Relaxed surfaces of NiCoB2 (Amm2)

Miller indices refer to the conventional cell with roughly a = 3.0 Å, b = 2.9 Å, c = 7.2 Å. A slab's termination, or an adsorbate's site, needn't be the most stable one. Unless it was free, the lattice is the bulk crystal's, which may come from another functional.

A (111) slab (24 B, 12 Co and 12 Ni atoms), relaxed in r2SCAN with the first 16 atoms held:
48
Lattice="4.893 0 0 -0.456 6.38 0 0 0 24.7357" pbc="T T F"
B 4.131 1.965 11.008
B 1.456 5.155 11.008
Ni 0.174 0.034 11.16
Ni 2.392 3.224 11.16
Co 2.597 0.679 11.586
Co -0.077 3.869 11.586
B 0.885 1.96 11.728
B 3.103 5.15 11.728
B 1.045 0.708 13.008
B 3.264 3.898 13.008
Ni 4.199 1.967 13.159
Ni 1.525 5.157 13.159
Co 1.73 2.613 13.586
Co 3.949 5.803 13.586
B 2.692 0.703 13.727
B 0.018 3.893 13.727
B 3.126 1.336 7.104
B 0.452 4.526 7.104
Ni 1.489 2.607 7.234
Ni 3.708 5.797 7.234
B -0.05 1.326 7.562
B 2.169 4.516 7.562
Co 1.681 0.023 7.651
Co 3.9 3.213 7.651
B 0.088 0.065 8.971
B 2.306 3.255 8.971
Ni 3.269 1.318 9.21
Ni 0.595 4.508 9.21
Co 0.786 1.929 9.603
Co 3.005 5.119 9.603
B 1.753 0.044 9.719
B 3.971 3.234 9.719
B 0.18 2.645 15.017
B 2.399 5.835 15.017
Ni 1.123 0.714 15.132
Ni 3.341 3.904 15.132
Co 3.53 1.359 15.58
Co 0.856 4.549 15.58
B 1.822 2.604 15.765
B 4.041 5.794 15.765
B 1.994 1.337 17.166
Ni 0.264 2.634 17.178
B 4.213 4.527 17.166
Ni 2.482 5.824 17.178
Co 0.479 0.028 17.467
Co 2.697 3.218 17.467
B 3.696 1.341 17.658
B 1.021 4.531 17.658

A (110) slab (40 B, 20 Co and 20 Ni atoms), relaxed in r2SCAN:
80
Lattice="7.2046 0 0 0 8.3256 0 0 0 23.3843" pbc="T T F"
B 6.644 0.06 7.099
B 4.185 2.115 7.084
Ni 6.169 2.098 7.106
B 6.644 4.222 7.099
B 4.185 6.277 7.084
Ni 6.169 6.261 7.106
Co 4.663 0.028 7.163
Co 4.663 4.191 7.163
B 3.064 1.021 7.918
B 0.545 3.105 7.91
B 3.064 5.184 7.918
B 0.545 7.268 7.91
Ni 2.59 3.062 8.042
Ni 2.59 7.225 8.042
Co 0.99 0.988 8.093
Co 0.99 5.151 8.093
B 6.708 2.031 9.063
B 4.097 4.104 9.077
B 6.708 6.194 9.063
B 4.097 8.267 9.077
Co 4.618 1.993 9.159
Ni 6.163 4.087 9.191
Co 4.618 6.156 9.159
Ni 6.163 8.249 9.191
B 0.523 0.946 10.119
Ni 2.567 0.932 10.123
Co 1.02 3.006 10.105
B 3.097 3.021 10.127
B 0.523 5.109 10.119
Ni 2.567 5.095 10.123
Co 1.02 7.169 10.105
B 3.097 7.184 10.127
B 4.121 1.956 11.18
Ni 6.172 1.968 11.193
Co 4.61 4.044 11.202
B 6.706 4.042 11.181
B 4.121 6.119 11.18
Ni 6.172 6.131 11.193
Co 4.61 8.207 11.202
B 6.706 8.204 11.181
Co 1.007 0.88 12.182
B 3.103 0.883 12.203
B 0.519 2.968 12.204
Ni 2.57 2.956 12.191
Co 1.007 5.043 12.182
B 3.103 5.046 12.203
B 0.519 7.131 12.204
Ni 2.57 7.119 12.191
Co 4.622 1.918 13.279
B 6.699 1.903 13.257
B 4.125 3.978 13.265
Ni 6.169 3.992 13.261
Co 4.622 6.081 13.279
B 6.699 6.066 13.257
B 4.125 8.141 13.265
Ni 6.169 8.155 13.261
Ni 2.561 0.838 14.193
Co 1.016 2.931 14.225
Ni 2.561 5.001 14.193
Co 1.016 7.094 14.225
B 0.495 0.821 14.308
B 3.105 2.893 14.321
B 0.495 4.983 14.308
B 3.105 7.056 14.321
Ni 6.192 1.862 15.342
Co 4.592 3.936 15.291
Ni 6.192 6.025 15.342
Co 4.592 8.099 15.291
B 4.147 1.819 15.474
B 6.666 3.904 15.467
B 4.147 5.982 15.474
B 6.666 8.067 15.467
Co 1.061 0.733 16.221
Co 1.061 4.896 16.221
B 3.042 0.702 16.285
B 0.583 2.81 16.3
Ni 2.567 2.826 16.278
B 3.042 4.865 16.285
B 0.583 6.973 16.3
Ni 2.567 6.989 16.278

A (001) slab (12 B, 6 Co and 6 Ni atoms), relaxed in r2SCAN with the first 8 atoms held:
24
Lattice="2.913 0 0 0 5.9475 0 0 0 23.2892" pbc="T T F"
Co 1.457 1.487 10.612
Co 1.457 4.461 10.612
B 0 0 11.122
B 0 2.974 11.122
B 0 1.487 12.132
B 0 4.461 12.132
Ni 1.457 0 12.677
Ni 1.457 2.974 12.677
Co 0 1.487 7.045
Co 0 4.461 7.045
B 1.457 0 7.472
B 1.457 2.974 7.472
B 1.457 1.487 8.538
B 1.457 4.461 8.538
Ni 0 0 9.073
Ni 0 2.974 9.073
Co 0 1.487 14.194
Co 0 4.461 14.194
B 1.457 0 14.74
B 1.457 2.974 14.74
B 1.457 1.487 15.756
B 1.457 4.461 15.756
Ni 0 0 16.181
Ni 0 2.974 16.181
